Relaxed structures: P63/mmc WS2(0001) on Pnnm FeSe2(001)

6 cells of WS2(0001) on 2 of FeSe2(001), with [1-100] along [010]; the film is strained by +4.7% and +0.4% in the plane and −0.7% along its normal. The learned potential PET-MAD placed the film on the substrate, for up to three pairs of terminations. DFT then relaxed up to 6 Å on each side of the interface, with the rest of the substrate held and the rest of the film rigid, and the same atoms of each slab alone.

The interface (26 Fe, 48 S, 52 Se and 24 W atoms), relaxed in r2SCAN+rVV10:
150
Lattice="0 5.745 0 -9.5407 0 0 0 0 60.48" pbc="T T F"
Se -8.583 2.055 7.366
Se -3.813 2.055 7.366
Se -5.728 3.684 7.359
Se -0.958 3.684 7.359
Fe -4.77 5.743 7.655
Fe 0 5.743 7.655
Fe -7.154 2.871 9.148
Fe -2.384 2.871 9.148
Se -6.162 0.778 9.216
Se -1.391 0.778 9.216
Se -8.148 4.964 9.213
Se -3.377 4.964 9.213
Se -8.523 2.126 10.945
Se -3.752 2.126 10.945
Se -5.79 3.62 10.946
Se -1.019 3.62 10.946
Fe -9.537 5.744 10.961
Fe -4.767 5.744 10.961
Se -6.137 0.75 12.738
Se -1.367 0.75 12.738
Fe -7.156 2.873 12.738
Fe -2.385 2.873 12.738
Se -8.174 4.995 12.738
Se -3.403 4.995 12.738
Fe -4.77 0 14.524
Fe 0 0 14.524
Se -8.523 2.122 14.524
Se -3.752 2.122 14.524
Se -5.788 3.623 14.524
Se -1.018 3.623 14.524
Se -6.137 0.75 16.31
Se -1.367 0.75 16.31
Fe -7.156 2.873 16.31
Fe -2.385 2.873 16.31
Se -8.174 4.995 16.31
Se -3.403 4.995 16.31
Fe -4.77 0 18.096
Fe 0 0 18.096
Se -8.523 2.122 18.096
Se -3.752 2.122 18.096
Se -5.788 3.623 18.096
Se -1.018 3.623 18.096
Se -6.137 0.75 19.882
Se -1.367 0.75 19.882
Fe -7.156 2.873 19.882
Fe -2.385 2.873 19.882
Se -8.174 4.995 19.882
Se -3.403 4.995 19.882
Fe -4.77 0 21.667
Fe 0 0 21.667
Se -8.523 2.122 21.667
Se -3.752 2.122 21.667
Se -5.788 3.623 21.667
Se -1.018 3.623 21.667
Se -6.137 0.75 23.453
Se -1.367 0.75 23.453
Fe -7.156 2.873 23.453
Fe -2.385 2.873 23.453
Se -8.174 4.995 23.453
Se -3.403 4.995 23.453
Fe -4.766 0.001 25.216
Se -8.521 2.123 25.231
Se -3.746 2.128 25.242
Se -5.786 3.62 25.233
Se -1.022 3.618 25.241
Fe -0.001 5.744 25.21
Se -6.136 0.774 26.963
Se -1.373 0.767 26.974
Fe -7.153 2.869 27.015
Fe -2.382 2.874 27.044
Se -8.164 4.968 26.953
Se -3.398 4.977 26.981
Fe -9.531 5.727 28.548
Fe -4.774 0.016 28.568
Se -8.555 2.046 28.78
Se -3.809 2.109 28.845
Se -5.753 3.677 28.811
Se -0.944 3.652 28.823
S -5.098 2.825 31.922
S -1.93 2.819 31.907
S -8.276 2.861 31.921
S -6.689 5.725 31.892
S -3.516 5.701 31.88
S -0.328 5.724 31.886
W -6.693 1.88 33.449
W -3.509 1.864 33.449
W -0.33 1.883 33.441
W -5.103 4.736 33.432
W -1.921 4.73 33.422
W -8.28 4.751 33.437
S -5.098 2.84 34.983
S -1.92 2.842 34.978
S -8.283 2.852 34.984
S -6.688 5.714 34.97
S -3.507 5.696 34.962
S -0.337 5.714 34.961
S -8.277 0.999 38.096
S -5.097 0.999 38.096
S -1.916 0.999 38.096
S -6.687 3.872 38.096
S -3.506 3.872 38.096
S -0.326 3.872 38.096
W -6.686 1.966 39.635
W -3.506 1.966 39.635
W -0.326 1.966 39.635
W -8.277 4.838 39.635
W -5.096 4.838 39.635
W -1.916 4.838 39.635
S -8.277 1 41.175
S -5.097 1 41.175
S -1.917 1 41.175
S -6.687 3.872 41.175
S -3.507 3.872 41.175
S -0.326 3.872 41.175
S -6.66 1.97 44.257
S -3.48 1.97 44.257
S -0.3 1.97 44.257
S -8.251 4.842 44.257
S -5.07 4.842 44.257
S -1.89 4.842 44.257
W -8.251 1.004 45.798
W -5.07 1.004 45.798
W -1.89 1.004 45.798
W -6.661 3.876 45.798
W -3.48 3.876 45.798
W -0.3 3.876 45.798
S -6.661 1.969 47.338
S -3.48 1.969 47.338
S -0.3 1.969 47.338
S -8.251 4.842 47.338
S -5.071 4.842 47.338
S -1.89 4.842 47.338
S -8.251 0.979 50.405
S -5.071 0.979 50.405
S -1.891 0.979 50.405
S -6.661 3.852 50.405
S -3.481 3.852 50.405
S -0.301 3.852 50.405
W -6.662 1.944 51.945
W -3.481 1.944 51.945
W -0.301 1.944 51.945
W -8.252 4.817 51.945
W -5.072 4.817 51.945
W -1.891 4.817 51.945
S -8.251 0.978 53.485
S -5.07 0.978 53.485
S -1.89 0.978 53.485
S -6.66 3.851 53.485
S -3.48 3.851 53.485
S -0.3 3.851 53.485

The strained slab of P63/mmc WS2(0001) alone (48 S and 24 W atoms), relaxed in r2SCAN+rVV10:
72
Lattice="0 5.745 0 -9.5407 0 0 0 0 34.56" pbc="T T F"
S -8.254 2.835 6.516
S -5.074 2.835 6.516
S -1.894 2.834 6.516
S -6.664 5.707 6.516
S -3.484 5.707 6.516
S -0.304 5.707 6.516
W -6.664 1.866 8.052
W -3.484 1.866 8.052
W -0.304 1.866 8.052
W -8.254 4.738 8.052
W -5.074 4.738 8.052
W -1.894 4.738 8.052
S -8.254 2.834 9.585
S -5.074 2.834 9.585
S -1.894 2.834 9.585
S -6.664 5.707 9.585
S -3.484 5.707 9.585
S -0.304 5.707 9.585
S -8.254 0.955 12.622
S -5.074 0.955 12.622
S -1.893 0.955 12.622
S -6.664 3.828 12.622
S -3.483 3.828 12.622
S -0.303 3.828 12.622
W -6.663 1.921 14.161
W -3.483 1.921 14.161
W -0.303 1.921 14.161
W -8.254 4.794 14.161
W -5.073 4.794 14.161
W -1.893 4.794 14.161
S -8.254 0.956 15.701
S -5.074 0.956 15.701
S -1.894 0.956 15.701
S -6.664 3.828 15.701
S -3.484 3.828 15.701
S -0.303 3.828 15.701
S -6.638 1.925 18.783
S -3.457 1.925 18.783
S -0.277 1.925 18.783
S -8.228 4.798 18.783
S -5.047 4.798 18.783
S -1.867 4.798 18.783
W -8.228 0.96 20.324
W -5.048 0.96 20.324
W -1.867 0.96 20.324
W -6.638 3.832 20.324
W -3.457 3.832 20.324
W -0.277 3.832 20.324
S -6.638 1.925 21.864
S -3.458 1.925 21.864
S -0.277 1.925 21.864
S -8.228 4.797 21.864
S -5.048 4.797 21.864
S -1.867 4.797 21.864
S -8.228 0.935 24.931
S -5.048 0.935 24.931
S -1.868 0.935 24.931
S -6.638 3.807 24.931
S -3.458 3.807 24.931
S -0.278 3.807 24.931
W -6.639 1.9 26.471
W -3.458 1.9 26.471
W -0.278 1.9 26.471
W -8.229 4.773 26.471
W -5.049 4.773 26.471
W -1.868 4.773 26.471
S -8.228 0.934 28.011
S -5.047 0.934 28.011
S -1.867 0.934 28.011
S -6.638 3.806 28.011
S -3.457 3.806 28.011
S -0.277 3.806 28.011
